Relaxed surfaces of CdAs2O6 (P-31m)

Miller indices refer to the conventional cell with roughly a = 4.8 Å, c = 4.9 Å. A slab's termination, or an adsorbate's site, needn't be the most stable one. Unless it was free, the lattice is the bulk crystal's, which may come from another functional.

A (10-11) slab (8 As, 4 Cd and 24 O atoms), relaxed in r2SCAN+rVV10:
36
Lattice="4.8376 0 0 2.4188 6.4197 0 0 0 26.0261" pbc="T T F"
O 3.899 0.104 7.222
O 2.893 2.568 7.238
As 2.517 1.073 7.907
O 3.964 5.875 7.864
Cd 4.675 3.644 8.199
O 0.886 1.621 8.544
As 2.438 6.418 8.719
O 1.825 4.716 9.112
O 3.363 0.898 9.445
O 3.937 3.686 10.339
O 3.073 6.244 10.439
As 2.425 4.589 10.843
O 1.52 3.02 11.145
Cd 2.39 0.913 11.504
O 5.763 5.252 11.663
As 4.85 3.685 11.934
O 4.241 2.008 12.356
O 3.342 4.592 12.442
O 1.495 0.997 13.584
O 5.434 3.582 13.67
As 4.826 1.904 14.092
O 3.912 0.337 14.363
Cd 2.448 4.676 14.522
O 3.317 2.569 14.881
As 2.413 1 15.183
O 4.183 5.765 15.588
O 0.901 1.903 15.687
O 6.313 4.691 16.581
O 3.012 0.873 16.915
As 4.819 5.591 17.307
O 3.952 3.968 17.482
Cd 5.001 1.945 17.827
As 2.321 4.516 18.119
O 3.293 6.133 18.162
O 1.945 3.021 18.788
O 5.776 5.485 18.804

A (10-12) slab (10 As, 5 Cd and 30 O atoms), relaxed in r2SCAN+rVV10:
45
Lattice="4.8376 0 0 0 9.6885 0 0 0 24.5613" pbc="T T F"
O 1.932 0.973 7.146
O 2.918 3.882 7.148
As 2.106 2.589 7.84
O 3.945 9.049 7.869
Cd 2.479 5.81 8.161
O 1.538 8.082 8.335
O 0.661 3.177 8.379
As 2.465 9.677 8.655
O 2.993 1.758 9.134
O 4.274 6.696 9.167
As 0.014 8.468 9.319
O 0.942 0.304 9.639
O 1.511 5.375 10.073
O 3.34 9.081 10.181
Cd 0.002 2.334 10.273
O 3.908 4.511 10.575
As 4.833 6.08 10.819
O 0.619 7.769 10.937
O 1.808 3.143 11.419
As 2.423 4.87 11.575
O 3.331 6.454 11.809
O 3.927 1.762 12.231
O 0.91 5.565 12.33
Cd 2.419 8.508 12.281
O 1.506 0.872 12.753
As 2.415 2.457 12.986
O 3.03 4.183 13.142
O 4.218 9.246 13.625
As 0.005 1.247 13.743
O 0.93 2.816 13.986
Cd 4.836 4.992 14.288
O 1.497 7.934 14.381
O 3.327 1.952 14.489
O 3.896 7.023 14.923
As 4.823 8.547 15.243
O 0.564 0.63 15.394
O 1.844 5.568 15.428
As 2.372 7.338 15.907
O 4.176 4.15 16.183
O 3.3 8.933 16.227
Cd 2.359 1.516 16.4
As 2.731 4.738 16.721
O 0.893 7.966 16.693
O 1.92 3.445 17.413
O 2.906 6.354 17.415

A (0001) slab (12 As, 6 Cd and 36 O atoms), relaxed in r2SCAN+rVV10:
54
Lattice="4.8376 0 0 0 8.3789 0 0 0 28.9728" pbc="T T F"
Cd 0.005 0 7.759
O 1.962 0 8.472
O 3.883 1.676 8.532
O 3.883 6.703 8.532
O 1.487 2.588 8.578
O 4.236 4.189 8.632
O 1.487 5.791 8.578
As 2.407 1.446 9.602
As 0.021 2.838 9.596
As 0.021 5.54 9.596
As 2.407 6.932 9.602
O 3.048 0 10.545
O 0.882 1.518 10.602
O 3.343 2.596 10.644
O 3.343 5.783 10.644
O 0.882 6.861 10.602
O 0.631 4.189 10.686
Cd 2.45 4.189 12.049
Cd 4.813 0 12.061
O 1.821 0 13.455
O 3.928 1.577 13.464
O 1.511 2.618 13.464
O 4.237 4.189 13.472
O 1.511 5.761 13.464
O 3.928 6.802 13.464
As 2.416 1.397 14.483
As 0.002 2.793 14.49
As 0.002 5.586 14.49
As 2.416 6.982 14.483
O 3.02 0 15.501
O 0.908 1.572 15.508
O 3.329 2.612 15.509
O 0.598 4.189 15.517
O 3.329 5.767 15.509
O 0.908 6.807 15.508
Cd 4.806 0 16.924
Cd 2.444 4.189 16.912
O 1.788 0 18.287
O 3.913 1.593 18.329
O 3.913 6.786 18.329
O 1.537 2.671 18.371
O 4.208 4.189 18.428
O 1.537 5.707 18.371
As 2.398 1.351 19.377
As 0.011 2.743 19.371
As 0.011 5.636 19.371
As 2.398 7.028 19.377
O 3.02 0 20.34
O 0.932 1.602 20.395
O 3.373 2.514 20.441
O 3.373 5.865 20.441
O 0.932 6.777 20.395
O 0.457 4.189 20.501
Cd 2.414 4.189 21.214

A (2-1-12) slab (12 As, 6 Cd and 36 O atoms), relaxed in r2SCAN+rVV10:
54
Lattice="6.8602 0 0 0 8.3789 0 0 0 25.2492" pbc="T T F"
O 6.645 0 7.307
O 1.683 1.722 7.963
O 1.683 6.657 7.963
Cd 3.156 0 8.362
As 0.131 1.326 8.485
As 0.131 7.053 8.485
O 5.153 1.589 8.594
O 5.153 6.79 8.594
O 4.787 4.189 8.843
O 0.338 0 9.69
O 0.071 2.692 9.687
O 0.071 5.687 9.687
As 5.112 2.818 9.955
As 5.112 5.561 9.955
Cd 1.729 4.189 10.065
O 3.323 2.589 10.342
O 3.323 5.789 10.342
O 3.145 0 10.606
O 5.391 4.189 11.144
O 5.224 1.592 11.346
O 5.224 6.786 11.346
As 3.455 1.405 11.744
As 3.455 6.974 11.744
Cd 6.803 0 11.913
O 1.671 1.563 12.144
O 1.671 6.816 12.144
O 1.434 4.189 12.367
O 3.796 0 12.882
O 3.56 2.626 13.105
O 3.56 5.753 13.105
Cd 5.288 4.189 13.336
As 1.775 2.785 13.505
As 1.775 5.594 13.505
O 0.006 2.597 13.903
O 0.006 5.782 13.903
O 6.699 0 14.106
O 2.085 4.189 14.643
O 1.907 1.6 14.908
O 1.907 6.779 14.908
Cd 3.501 0 15.184
As 0.118 1.371 15.295
As 0.118 7.008 15.295
O 5.16 1.497 15.562
O 4.892 4.189 15.559
O 5.16 6.882 15.562
O 0.443 0 16.406
O 0.077 2.601 16.655
O 0.077 5.778 16.655
As 5.099 2.864 16.764
As 5.099 5.515 16.764
Cd 2.074 4.189 16.887
O 3.547 2.467 17.286
O 3.547 5.911 17.286
O 5.446 4.189 17.942
